Relaxed point defects in In8SbAs7 (F-43m)

Each is one defect in a periodic cell, named by the atoms that it adds and removes. Nearby atoms may have rearranged, and its site needn't be the most stable one. Unless it was free, the lattice is the bulk crystal's, which may come from another functional.

One interstitial As atom (As29In32Sb4, charge -3), loosely relaxed in r2SCAN+rVV10:
65
Lattice="0 12.2778 0 -12.2778 0 0 0 0 12.2778" pbc="T T T"
As -6.121 0.004 0.018
Sb -0.033 0.007 0.024
Sb -6.158 6.092 0.043
As -0.041 6.094 0.036
In -4.534 1.573 1.532
In -10.753 7.654 1.514
In -7.686 10.735 1.511
In -10.619 1.569 1.595
In -7.899 4.546 1.599
In -1.63 4.559 1.569
In -4.583 7.81 1.572
In -1.578 10.556 1.574
As -6.318 3.127 3.013
As -3.041 12.044 3.046
As -3.089 3.025 3.11
As -12.108 3.07 3.06
As -9.238 6.215 3.096
As -3.062 6.37 3.064
As -12.175 9.219 3.066
As -6.213 9.209 3.066
As -9.185 12.23 3.069
In -7.756 1.618 4.511
In -1.551 7.832 4.545
In -4.551 10.601 4.537
In -1.574 1.553 4.589
In -10.625 4.54 4.562
In -4.53 4.596 4.573
In -7.661 7.662 4.622
In -10.714 10.76 4.622
Sb -6.097 0.037 6.099
As -0.003 0.003 6.13
As -6.121 6.115 6.131
Sb -0.038 6.105 6.129
As -9.187 3.062 6.174
As -9.199 9.201 6.152
As -3.062 9.208 6.186
As -3.037 3.091 6.38
In -10.714 1.513 7.648
In -7.69 4.618 7.67
In -10.709 7.699 7.704
In -4.61 7.676 7.656
In -7.692 10.72 7.694
In -1.518 10.732 7.671
In -4.548 1.592 7.815
In -1.58 4.565 7.872
As -12.173 3.064 9.196
As -6.216 3.066 9.2
As -9.213 6.144 9.216
As -3.088 6.217 9.227
As -12.271 9.198 9.211
As -6.136 9.213 9.2
As -3.06 12.214 9.201
As -9.199 12.264 9.21
In -1.554 1.582 10.575
In -4.589 4.563 10.598
In -7.692 7.707 10.7
In -10.709 10.706 10.707
In -4.61 10.752 10.74
In -7.662 1.514 10.751
In -10.748 4.613 10.761
In -1.515 7.663 10.755
As -3.064 3.071 12.033
As -9.23 3.041 12.206
As -3.083 9.191 12.205
As -9.212 9.194 12.26

One interstitial As atom (As29In32Sb4, charge -1), loosely relaxed in r2SCAN+rVV10:
65
Lattice="0 12.2778 0 -12.2778 0 0 0 0 12.2778" pbc="T T T"
As -3.004 2.999 0.015
As -3.143 9.167 0.008
As -6.139 12.256 0.016
Sb -6.239 6.004 0.148
In -8.269 4.627 1.523
In -1.531 4.631 1.524
In -10.922 7.844 1.54
In -7.678 10.695 1.506
In -4.559 1.415 1.569
In -10.778 1.55 1.594
In -4.582 7.664 1.634
In -1.71 10.703 1.577
As -5.202 3.731 2.438
As -9.223 12.238 3.009
As -0.007 3.09 3.094
As -2.867 6.317 3.097
As -9.485 6.356 3.103
As -6.153 9.196 3.088
As -0.021 9.418 3.087
As -3.065 12.248 3.158
As -7.219 3.879 3.743
In -1.472 1.508 4.639
In -7.875 1.555 4.555
In -10.695 4.55 4.632
In -7.657 7.591 4.581
In -1.469 7.893 4.603
In -4.546 10.632 4.605
In -4.221 4.643 4.657
In -10.674 10.774 4.653
Sb -6.15 0.04 6.093
As -6.067 6.058 6.087
As -9.166 9.178 6.134
As -2.955 3.016 6.249
Sb -0.032 6.161 6.195
As -3.09 9.182 6.23
As -12.255 12.245 6.189
As -9.329 2.989 6.273
In -7.68 4.579 7.622
In -4.581 1.594 7.747
In -4.69 7.635 7.705
In -10.682 7.748 7.744
In -7.737 10.719 7.71
In -1.556 10.749 7.699
In -10.838 1.524 7.785
In -1.629 4.618 7.824
As -9.219 0 9.229
As -3.089 0.001 9.221
As -6.147 3.091 9.23
As -0.035 3.124 9.239
As -9.165 6.153 9.185
As -6.16 9.236 9.214
As -0.018 9.212 9.228
As -3.155 6.159 9.297
In -7.648 1.521 10.74
In -1.572 1.594 10.668
In -10.765 4.669 10.687
In -7.661 7.677 10.729
In -10.673 10.671 10.703
In -4.618 10.736 10.745
In -4.556 4.506 10.801
In -1.557 7.678 10.759
As -9.369 2.977 12.155
As -0.001 6.173 12.273
As -9.216 9.169 12.274
Sb -0.056 12.223 12.262

One interstitial As atom (As29In32Sb4, charge +1), relaxed in r2SCAN+rVV10:
65
Lattice="0 12.2778 0 -12.2778 0 0 0 0 12.2778" pbc="T T T"
As -9.154 3.01 0.039
As -3.096 3.063 0.037
As -0.036 6.221 0.033
As -3.091 9.189 0.014
As -6.149 12.268 0.008
As -0.755 2.378 0.755
In -10.737 7.73 1.521
In -7.647 10.724 1.536
In -4.629 1.506 1.555
In -7.672 4.558 1.56
In -1.65 4.934 1.648
In -4.607 7.75 1.6
In -1.622 10.661 1.621
In -10.462 1.451 1.679
As -9.147 6.198 2.993
As -3.072 0.004 3.072
As -6.157 3.047 3.079
As -0.037 3.064 3.095
As -6.164 9.209 3.101
As -0.02 9.185 3.089
As -3.237 6.208 3.232
As -9.154 12.13 3.21
In -10.586 4.612 4.484
In -4.54 10.688 4.54
In -1.555 1.507 4.628
In -7.716 1.579 4.589
In -7.675 7.664 4.638
In -1.608 7.746 4.606
In -4.703 4.542 4.696
In -10.795 10.653 4.688
As -9.205 3.098 6.123
Sb -12.236 6.122 6.091
Sb -6.142 12.242 6.143
As -0.01 12.267 6.148
As -3.083 3.049 6.15
As -6.203 6.115 6.201
As -9.239 9.132 6.199
As -3.103 9.207 6.164
In -10.735 1.544 7.617
In -1.536 10.723 7.646
In -4.587 1.581 7.714
In -1.564 4.557 7.67
In -4.643 7.664 7.675
In -7.723 10.644 7.719
In -7.754 4.624 7.751
In -10.69 7.632 7.811
As -9.145 0.067 9.144
As -2.996 6.198 9.146
As -0.045 3.008 9.153
As -6.123 3.1 9.201
As -6.205 9.13 9.237
As -12.26 9.234 9.197
As -3.212 12.13 9.152
As -9.372 5.972 9.368
In -1.682 1.448 10.464
In -4.485 4.612 10.585
In -10.575 10.705 10.575
In -7.616 1.546 10.731
In -7.816 7.63 10.689
In -1.523 7.732 10.733
In -4.695 10.654 10.79
In -10.963 4.386 10.958
Sb -6.093 6.124 12.233
As -9.199 9.234 12.261
Sb -12.272 12.178 12.271

One interstitial As atom (As29In32Sb4, charge -2, atomic moments summing to 0.6 μB), relaxed in r2SCAN+rVV10:
65
Lattice="0 12.2778 0 -12.2778 0 0 0 0 12.2778" pbc="T T T"
Sb -6.129 6.121 0.012
As -0.034 6.11 0.023
As -6.14 12.269 0.003
Sb -0.037 12.269 0.022
In -4.503 1.526 1.456
In -1.67 4.601 1.503
In -10.733 7.636 1.52
In -7.704 10.749 1.521
In -10.683 1.571 1.61
In -7.788 4.555 1.59
In -4.6 7.832 1.579
In -1.555 10.545 1.592
As -6.194 3.112 3.023
As -3.029 12.075 3.038
As -3.112 3.042 3.078
As -12.241 3.071 3.057
As -9.226 6.153 3.085
As -3.08 6.363 3.057
As -12.164 9.193 3.08
As -6.225 9.226 3.076
As -9.188 12.274 3.075
In -7.697 1.613 4.52
In -4.54 10.614 4.535
In -10.687 4.529 4.552
In -4.511 4.646 4.638
In -7.683 7.656 4.615
In -1.554 7.812 4.555
In -10.702 10.761 4.616
In -1.576 1.504 4.651
Sb -6.086 0.021 6.115
As -9.192 3.061 6.128
As -6.14 6.135 6.146
Sb -0.036 6.11 6.146
As -9.2 9.202 6.153
As -3.06 9.209 6.176
As -12.268 12.258 6.154
As -3.039 3.087 6.367
In -10.698 1.518 7.644
In -7.711 4.613 7.655
In -10.705 7.706 7.712
In -4.614 7.69 7.655
In -7.694 10.715 7.7
In -1.523 10.718 7.681
In -4.552 1.587 7.823
In -1.559 4.553 7.879
As -12.158 3.056 9.212
As -6.237 3.062 9.189
As -9.215 6.14 9.217
As -3.079 6.218 9.207
As -12.271 9.198 9.216
As -6.138 9.212 9.204
As -3.06 12.213 9.204
As -9.198 12.266 9.211
In -1.547 1.568 10.577
In -4.603 4.575 10.556
In -7.708 7.717 10.695
In -10.704 10.705 10.703
In -4.613 10.746 10.739
In -7.687 1.522 10.765
In -10.73 4.612 10.779
In -1.525 7.671 10.754
As -3.079 3.08 11.996
As -3.08 9.2 12.221
As -9.225 3.051 12.273
As -9.216 9.198 12.268

One interstitial As atom (As29In32Sb4, atomic moments summing to 0.5 μB), loosely relaxed in r2SCAN+rVV10:
65
Lattice="0 12.2778 0 -12.2778 0 0 0 0 12.2778" pbc="T T T"
As -9.172 3.073 0.032
As -3.048 3.063 0.019
As -12.252 6.096 0.018
Sb -6.096 6.133 0
As -9.196 9.208 0.031
As -3.034 9.2 0.015
As -6.109 12.226 0.016
Sb -12.24 12.277 0.01
In -4.575 1.476 1.496
In -10.771 7.657 1.502
In -7.669 10.759 1.547
In -10.666 1.596 1.604
In -7.698 4.578 1.614
In -1.514 4.589 1.553
In -4.54 7.738 1.6
In -1.548 10.68 1.591
As -6.08 3.011 3.008
As -9.228 6.191 3.021
As -9.18 0.014 3.091
As -3.008 0.012 3.052
As -12.258 3.062 3.088
As -3.034 6.163 3.081
As -12.244 9.205 3.076
As -6.102 9.262 3.069
In -4.468 4.489 4.524
In -10.637 4.554 4.528
In -4.495 10.736 4.54
In -1.451 1.473 4.619
In -7.695 1.624 4.562
In -1.548 7.739 4.58
In -7.752 7.875 4.572
In -10.719 10.755 4.6
As -7.003 5.527 5.278
Sb -6.094 0.031 6.139
As -2.957 3.004 6.132
Sb -12.231 6.13 6.141
As -3.021 9.26 6.141
As -9.258 3.005 6.18
As -9.212 9.295 6.205
As -12.249 12.224 6.154
As -5.238 5.524 7.038
In -10.782 1.494 7.699
In -4.52 1.623 7.743
In -1.564 4.574 7.746
In -10.681 7.742 7.739
In -1.505 10.76 7.711
In -7.763 4.523 7.795
In -4.521 7.87 7.79
In -7.713 10.796 7.76
As -3.046 0.014 9.227
As -12.259 3.074 9.223
As -12.272 9.205 9.238
As -9.215 0.037 9.262
As -6.142 3.011 9.295
As -9.204 6.169 9.25
As -2.978 6.187 9.271
As -6.152 9.292 9.255
In -1.557 1.596 10.712
In -4.492 4.556 10.678
In -7.691 7.745 10.723
In -10.663 10.674 10.7
In -7.651 1.495 10.825
In -10.714 4.578 10.767
In -1.463 7.655 10.816
In -4.553 10.753 10.768

One interstitial As atom (As57In64Sb8, charge +3), relaxed in r2SCAN+rVV10:
129
Lattice="-12.2778 0 12.2778 0 12.2778 12.2778 -12.2778 12.2778 0" pbc="T T T"
As -3.067 3.065 0.003
As -6.153 9.181 3.033
As -3.067 0.001 3.067
As -6.116 3.056 3.062
As -0.003 3.064 3.067
As -3.061 6.114 3.061
As -12.272 9.216 3.065
As -9.219 12.269 3.064
In -4.596 4.595 4.597
In -7.663 7.656 4.614
In -10.745 10.744 4.598
In -13.802 13.801 4.591
As -3.062 3.057 6.116
As -6.128 6.124 6.128
As -9.206 9.2 6.116
As -12.276 12.272 6.124
As -15.355 9.202 6.15
As -3.033 9.18 6.154
As -9.21 15.35 6.152
In -13.8 10.74 7.635
In -10.746 13.796 7.636
In -7.66 4.608 7.663
In -10.668 7.686 7.688
In -4.614 7.655 7.664
In -7.695 10.658 7.695
In -16.826 13.858 7.687
In -13.864 16.818 7.69
As -12.27 3.063 9.22
As -15.354 6.147 9.208
As -9.2 6.118 9.202
As -12.299 9.171 9.174
As -6.116 9.199 9.206
As -15.374 12.234 9.173
As -9.176 12.293 9.177
As -3.064 12.269 9.22
As -18.429 15.301 9.188
As -12.241 15.368 9.174
As -6.151 15.35 9.21
As -15.308 18.426 9.189
As -9.209 18.41 9.21
As -12.276 21.481 9.212
In -10.522 10.517 10.525
In -13.853 13.846 10.533
In -16.883 16.88 10.575
In -10.743 4.601 10.743
In -13.8 7.633 10.745
In -7.684 7.684 10.672
In -16.901 10.731 10.738
In -4.599 10.744 10.745
In -19.979 13.806 10.746
In -7.635 13.797 10.747
In -10.74 16.892 10.74
In -13.812 19.976 10.747
As -15.373 9.17 12.239
Sb -12.215 12.22 12.217
As -9.173 15.369 12.24
As -9.22 3.063 12.27
As -12.274 6.121 12.275
As -9.172 9.17 12.302
As -3.066 9.217 12.273
As -18.457 12.244 12.252
As -6.124 12.272 12.278
As -15.331 15.332 12.332
Sb -18.388 18.383 12.316
As -12.253 18.451 12.253
As -9.211 21.481 12.276
Sb -12.277 24.55 12.277
In -13.804 4.588 13.804
In -10.745 7.632 13.802
In -19.981 10.737 13.813
In -7.634 10.741 13.803
In -17.081 13.818 13.826
As -13.787 13.785 13.794
In -4.589 13.802 13.804
In -13.825 17.079 13.825
In -10.746 19.976 13.812
In -16.828 7.682 13.861
In -13.861 10.53 13.86
In -10.528 13.849 13.856
In -22.978 13.863 13.864
In -20.047 16.823 13.866
In -7.688 16.819 13.864
In -16.829 20.043 13.864
In -13.866 22.975 13.866
As -15.342 12.326 15.338
As -12.328 15.335 15.329
As -9.188 18.426 15.309
As -9.207 6.146 15.355
As -12.24 9.17 15.374
As -9.172 12.234 15.377
As -18.467 15.382 15.394
As -15.39 18.46 15.394
As -18.427 21.48 15.358
In -13.861 7.681 16.83
In -20.046 13.854 16.838
In -7.684 13.857 16.829
In -22.963 16.813 16.817
In -13.859 20.042 16.833
In -16.815 22.961 16.817
In -16.888 10.565 16.888
In -10.738 10.731 16.902
In -16.907 16.898 16.908
In -10.57 16.881 16.886
In -19.951 19.945 16.893
In -13.826 13.818 17.081
Sb -18.394 12.294 18.395
As -9.185 15.3 18.432
Sb -24.529 18.404 18.416
As -18.43 18.421 18.431
Sb -12.309 18.383 18.391
As -21.485 21.477 18.42
Sb -18.413 24.521 18.416
As -12.253 12.245 18.457
As -15.393 15.383 18.467
In -13.814 10.737 19.982
In -10.745 13.806 19.98
In -16.837 13.855 20.048
In -13.864 16.825 20.047
In -19.954 16.884 19.955
In -16.891 19.946 19.952
In -22.966 20.002 20.011
In -20.011 22.958 20.012
As -18.419 21.477 21.486
As -21.487 24.549 21.488
In -13.864 13.863 22.979
In -16.816 16.814 22.963
In -20.01 20.002 22.967
In -22.971 22.967 22.971
Sb -18.414 18.406 24.53

One interstitial As atom (As57In64Sb8, charge +2, atomic moments summing to 0.5 μB), loosely relaxed in r2SCAN+rVV10:
129
Lattice="-12.2778 0 12.2778 0 12.2778 12.2778 -12.2778 12.2778 0" pbc="T T T"
As -9.156 6.19 3.022
As -3.057 0.014 3.056
As -6.106 3.077 3.053
As -12.261 9.237 3.058
In -4.585 4.625 4.585
In -7.631 7.7 4.598
In -10.725 10.765 4.591
In -13.793 13.819 4.581
As -9.174 3.046 6.143
As -3.054 3.077 6.104
As -6.118 6.149 6.116
As -15.346 9.215 6.144
As -9.193 9.221 6.109
As -12.268 12.288 6.115
In -7.648 4.63 7.646
In -4.599 7.7 7.63
In -13.791 10.755 7.629
In -10.74 13.817 7.629
In -10.66 7.72 7.685
In -7.684 10.688 7.683
In -16.82 13.878 7.674
In -13.854 16.841 7.678
As -9.197 0.016 9.197
As -6.144 3.045 9.172
As -12.256 3.08 9.202
As -9.189 6.141 9.188
As -15.331 6.157 9.194
As -3.024 6.19 9.154
As -12.285 9.198 9.172
As -6.111 9.22 9.192
As -15.389 12.232 9.158
As -9.154 12.323 9.153
As -12.252 15.373 9.173
As -9.216 18.41 9.216
In -10.508 10.57 10.508
In -13.878 13.847 10.519
In -16.881 16.934 10.534
In -10.728 4.62 10.728
In -13.795 7.662 10.743
In -7.685 7.718 10.66
In -16.902 10.729 10.748
In -4.592 10.765 10.724
In -19.953 13.816 10.742
In -7.629 13.817 10.74
In -13.806 19.997 10.729
In -10.751 16.888 10.75
As -15.341 9.205 12.25
Sb -12.183 12.177 12.181
As -12.251 18.475 12.25
Sb -12.263 0.013 12.263
As -15.33 3.081 12.269
As -9.203 3.08 12.255
As -12.26 6.141 12.26
Sb -18.392 6.153 12.254
As -21.474 9.226 12.269
As -9.173 9.197 12.285
As -3.06 9.237 12.259
As -18.425 12.276 12.258
As -6.116 12.288 12.268
As -15.409 15.411 12.277
As -9.173 15.374 12.25
Sb -18.391 18.408 12.289
As -13.473 14.171 13.475
In -13.794 4.614 13.794
In -10.742 7.661 13.796
In -19.947 10.754 13.804
In -7.631 10.755 13.79
In -16.966 13.81 13.826
In -4.581 13.82 13.793
In -13.836 17.132 13.835
In -10.731 19.997 13.804
In -16.829 20.057 13.842
In -16.817 7.732 13.861
In -13.855 10.644 13.858
In -22.958 13.878 13.854
In -10.519 13.851 13.878
In -20.014 16.826 13.856
In -7.678 16.842 13.853
In -13.852 22.99 13.851
As -12.27 3.08 15.33
As -15.327 6.143 15.328
As -9.193 6.156 15.331
As -18.403 9.227 15.327
As -12.249 9.203 15.343
As -6.145 9.215 15.345
As -21.476 12.288 15.332
As -15.32 12.31 15.319
As -9.16 12.233 15.388
As -18.433 15.369 15.364
As -12.279 15.414 15.408
As -15.408 18.489 15.407
In -13.86 7.73 16.819
In -16.807 10.694 16.806
In -20.015 13.869 16.835
In -7.675 13.878 16.82
In -22.953 16.834 16.805
In -13.843 20.057 16.829
In -16.808 22.971 16.807
In -10.748 10.729 16.904
In -16.911 16.886 16.911
In -10.535 16.936 16.881
In -19.946 19.952 16.882
In -13.827 13.811 16.966
Sb -12.253 6.151 18.393
As -15.328 9.227 18.402
Sb -18.387 12.29 18.388
As -12.259 12.277 18.424
As -21.48 15.367 18.415
As -15.364 15.37 18.433
As -18.425 18.43 18.426
Sb -12.29 18.409 18.391
As -21.477 21.482 18.416
Sb -18.408 24.535 18.407
In -13.805 10.754 19.946
In -16.882 19.953 19.947
In -10.742 13.816 19.953
In -16.835 13.87 20.016
In -13.856 16.827 20.014
In -19.953 16.898 19.953
In -22.962 20.006 20.008
In -20.005 22.968 20.006
As -12.27 9.226 21.473
As -15.333 12.288 21.475
As -18.415 15.367 21.48
As -18.415 21.482 21.478
In -13.854 13.878 22.958
In -16.805 16.835 22.953
In -20.007 20.006 22.963
In -22.957 22.981 22.956
